Relaxed crystal structures

Bi3Nb3TeO14 (R3), relaxed in r2SCAN:
{"group": "R3", "cell": {"a": 7.693, "c": 18.333}, "sites": [["Te", "3a", 0, 0, 0.0102], ["Bi", "9b", 0.4847, -0.0112, -0.0169], ["Nb", "9b", 0.5209, -0.0059, 0.5034], ["O", "9b", -0.1172, 0.1334, 0.0686], ["O", "9b", 0.1566, -0.1436, -0.0556], ["O", "9b", 0.1227, -0.128, 0.1946], ["O", "9b", -0.1173, 0.1188, -0.1762], ["O", "3a", 0, 0, 0.351], ["O", "3a", 0, 0, 0.6288]]}

Pb3BiNiNb3O13 (P1), relaxed in r2SCAN:
{"group": "P1", "cell": {"a": 7.485, "b": 7.468, "c": 7.454, "alpha": 61.12, "beta": 60.64, "gamma": 60.47}, "sites": [["Ni", "1a", -0.0007, -0.0011, -0.0026], ["Nb", "1a", 0.4992, -0.0186, 0.0126], ["Nb", "1a", 0.0151, 0.4909, -0.0258], ["Nb", "1a", -0.0187, 0.0234, 0.5], ["Bi", "1a", 0.0032, 0.5718, 0.418], ["Pb", "1a", 0.4843, 0.533, 0.4761], ["Pb", "1a", 0.4428, 0.0088, 0.5506], ["Pb", "1a", 0.5489, 0.4425, -0.0199], ["O", "1a", 0.3536, 0.4015, 0.3633], ["O", "1a", 0.9339, 0.3128, 0.3141], ["O", "1a", 0.3178, 0.9219, 0.3169], ["O", "1a", 0.313, 0.3123, 0.9367], ["O", "1a", 0.3216, 0.9516, 0.9173], ["O", "1a", 0.9242, 0.3166, 0.9459], ["O", "1a", 0.9563, 0.9052, 0.3225], ["O", "1a", 0.0756, 0.6742, 0.6768], ["O", "1a", 0.6859, 0.0607, 0.682], ["O", "1a", 0.6826, 0.678, 0.0738], ["O", "1a", 0.6689, 0.081, 0.0596], ["O", "1a", 0.0612, 0.6669, 0.0854], ["O", "1a", 0.077, 0.0561, 0.6735]]}

TlPbBi2NiNb3O13 (P1), relaxed in r2SCAN:
{"group": "P1", "cell": {"a": 7.412, "b": 7.431, "c": 7.39, "alpha": 61.75, "beta": 62.32, "gamma": 61.28}, "sites": [["Ni", "1a", 0.0007, -0.0032, -0.0013], ["Nb", "1a", 0.4997, -0.0198, 0.0267], ["Nb", "1a", 0.014, 0.493, -0.0264], ["Nb", "1a", -0.0273, 0.0208, 0.4978], ["Bi", "1a", -0.0001, 0.5609, 0.4259], ["Tl", "1a", 0.5017, 0.5135, 0.5187], ["Bi", "1a", 0.422, 0.0157, 0.5652], ["Pb", "1a", 0.5376, 0.4447, 0.0049], ["O", "1a", 0.344, 0.3675, 0.3932], ["O", "1a", 0.9391, 0.3108, 0.315], ["O", "1a", 0.3136, 0.9403, 0.3121], ["O", "1a", 0.3108, 0.3125, 0.9418], ["O", "1a", 0.3248, 0.9546, 0.9029], ["O", "1a", 0.9238, 0.3156, 0.9443], ["O", "1a", 0.9567, 0.9047, 0.3202], ["O", "1a", 0.0601, 0.6825, 0.6833], ["O", "1a", 0.6817, 0.0658, 0.6749], ["O", "1a", 0.6868, 0.6865, 0.0618], ["O", "1a", 0.6773, 0.0767, 0.0587], ["O", "1a", 0.0679, 0.6632, 0.0906], ["O", "1a", 0.0872, 0.0535, 0.6719]]}

Pb3BiNiNb3O13 (Pc), relaxed in r2SCAN:
{"group": "Pn", "cell": {"a": 7.5, "b": 7.393, "c": 10.696, "beta": 89.86}, "sites": [["Ni", "2a", -0.0015, 1.0065, -0.004], ["Nb", "2a", 0.7452, 0.2373, 0.2425], ["Nb", "2a", 0.7449, 0.774, 0.7526], ["Nb", "2a", 0.0169, 0.5079, 0.0096], ["Bi", "2a", 0.783, 0.2661, 0.7893], ["Pb", "2a", 0.4927, 0.5189, -0.0128], ["Pb", "2a", 0.7722, 0.7618, 0.2233], ["Pb", "2a", 0.4536, 0.996, 0.9938], ["O", "2a", 0.5129, 0.2561, 0.871], ["O", "2a", 0.1908, 0.444, 0.1293], ["O", "2a", 0.8177, 0.4424, 0.1349], ["O", "2a", 0.5016, 0.7487, 0.8217], ["O", "2a", 0.8104, 0.0617, 0.1278], ["O", "2a", 0.1931, 0.0716, 0.1205], ["O", "2a", 0.9791, 0.2618, 0.931], ["O", "2a", 0.7932, 0.5444, 0.8742], ["O", "2a", 0.2024, 0.5618, 0.8863], ["O", "2a", 0.498, 0.2554, 0.1941], ["O", "2a", 0.2086, 0.9543, 0.8718], ["O", "2a", 0.7987, 0.9665, 0.865], ["O", "2a", 0.9816, 0.7508, 0.0611]]}

Pb3BiNiNb3O13 (P31), relaxed in r2SCAN:
{"group": "P3_1", "cell": {"a": 7.49, "c": 18.383}, "sites": [["Ni", "3a", 0.4956, 0.8413, 0.1642], ["Nb", "3a", 0.6493, 0.6805, 0.0002], ["Nb", "3a", 0.5119, 0.3416, 0.1714], ["Nb", "3a", 0.9891, 0.8616, 0.1657], ["Bi", "3a", 0.0682, 0.4091, 0.1657], ["Pb", "3a", 0.1507, 0.7056, 1.0085], ["Pb", "3a", 0.6637, 0.1787, 0.0165], ["Pb", "3a", 0.1996, 0.22, 0.991], ["O", "3a", 0.0184, 0.3659, 0.0484], ["O", "3a", 0.547, 0.8142, 0.057], ["O", "3a", 0.5402, 0.4175, 0.0576], ["O", "3a", 0.9157, 0.7916, 0.0614], ["O", "3a", 0.8106, 0.5478, 0.9385], ["O", "3a", 0.7973, 0.918, 0.9341], ["O", "3a", 0.41, 0.5399, 0.9397], ["O", "3a", 0.7872, 0.5486, 0.1875], ["O", "3a", 0.7875, 0.9233, 0.1892], ["O", "3a", 0.3899, 0.5314, 0.1787], ["O", "3a", 0.1962, 0.1392, 0.1419], ["O", "3a", 0.1838, 0.7256, 0.1384], ["O", "3a", 0.5783, 0.139, 0.1394]]}

Pb3BiNiNb3O13 (Cc), relaxed in r2SCAN:
{"group": "Cc", "cell": {"a": 13.033, "b": 7.425, "c": 12.949, "beta": 108.91}, "sites": [["Ni", "4a", 0.6629, 0.9957, 0.2484], ["Nb", "4a", 0.6664, 0.2321, 0.0008], ["Nb", "4a", 0.9136, 0.2625, 0.2564], ["Nb", "4a", 0.6507, 0.4809, 0.2485], ["Bi", "4a", 0.8759, 0.7714, 0.2489], ["Pb", "4a", 0.6549, 0.7179, -0.0004], ["Pb", "4a", 0.9343, 0.499, 0.0253], ["Pb", "4a", 0.8973, 0.0065, 1.0001], ["O", "4a", 0.8463, 0.752, 0.073], ["O", "4a", 0.621, 0.0597, 0.0853], ["O", "4a", 0.819, 0.247, 0.0909], ["O", "4a", 0.6327, 0.4424, 0.0902], ["O", "4a", 0.6855, 0.4448, 0.9038], ["O", "4a", 0.5024, 0.2472, 0.9074], ["O", "4a", 0.7059, 0.0594, 0.9119], ["O", "4a", 0.818, 0.4371, 0.2802], ["O", "4a", 0.6329, 0.2471, 0.2802], ["O", "4a", 0.8276, 0.0414, 0.2762], ["O", "4a", -0.001, 0.05, 0.2093], ["O", "4a", 0.7069, 0.7422, 0.209], ["O", "4a", 0.0001, 0.4314, 0.2096]]}

Pb3NiNb3SbO13 (Cc), relaxed in r2SCAN:
{"group": "Cc", "cell": {"a": 13.093, "b": 7.431, "c": 12.991, "beta": 110.31}, "sites": [["Ni", "4a", 0.661, 0.997, 0.2474], ["Nb", "4a", 0.6571, 0.2299, -0.0005], ["Nb", "4a", 0.9082, 0.2258, 0.2455], ["Nb", "4a", 0.6729, 0.5055, 0.2531], ["Sb", "4a", 0.9563, 0.7162, 0.2435], ["Pb", "4a", 0.6684, 0.736, 0.0247], ["Pb", "4a", 0.9075, 0.4819, -0.0008], ["Pb", "4a", 0.8897, 1.007, 0.9775], ["O", "4a", 0.8669, 0.7433, 0.0782], ["O", "4a", 0.6268, 0.0539, 0.0859], ["O", "4a", 0.8238, 0.2457, 0.0887], ["O", "4a", 0.6437, 0.4395, 0.0917], ["O", "4a", 0.7047, 0.4462, 0.909], ["O", "4a", 0.5074, 0.2525, 0.9036], ["O", "4a", 0.7044, 0.0528, 0.9135], ["O", "4a", 0.8198, 0.4292, 0.2867], ["O", "4a", 0.6113, 0.2526, 0.265], ["O", "4a", 0.8194, 0.0641, 0.2824], ["O", "4a", 0.0041, 0.0534, 0.2167], ["O", "4a", 0.6868, 0.7437, 0.2097], ["O", "4a", 0.989, 0.4639, 0.2113]]}

Pb3BiNiNb3O13 (Pc), relaxed in r2SCAN:
{"group": "Pn", "cell": {"a": 7.586, "b": 7.474, "c": 10.536, "beta": 90.13}, "sites": [["Ni", "2a", 0.0008, 0.0013, 0.9993], ["Nb", "2a", 0.7437, 0.2402, 0.234], ["Nb", "2a", 0.7408, 0.7611, 0.7626], ["Nb", "2a", 0.0149, 0.5006, 0.9988], ["Bi", "2a", 0.4288, 0.0022, 0.996], ["Pb", "2a", 0.4618, 0.4963, 0.0048], ["Pb", "2a", 0.7675, 0.7576, 0.2123], ["Pb", "2a", 0.7703, 0.2422, 0.7819], ["O", "2a", 0.4799, 0.2403, 0.8836], ["O", "2a", 0.1997, 0.434, 0.1197], ["O", "2a", 0.8198, 0.4382, 0.1317], ["O", "2a", 0.503, 0.7558, 0.8157], ["O", "2a", 0.8123, 0.0559, 0.1277], ["O", "2a", 0.211, 0.0648, 0.1168], ["O", "2a", 0.9837, 0.2602, 0.9359], ["O", "2a", 0.8171, 0.5632, 0.8695], ["O", "2a", 0.202, 0.5669, 0.8812], ["O", "2a", 0.5032, 0.2475, 0.1777], ["O", "2a", 0.2114, 0.9467, 0.8763], ["O", "2a", 0.8079, 0.949, 0.8696], ["O", "2a", 0.9899, 0.7428, 0.0727]]}
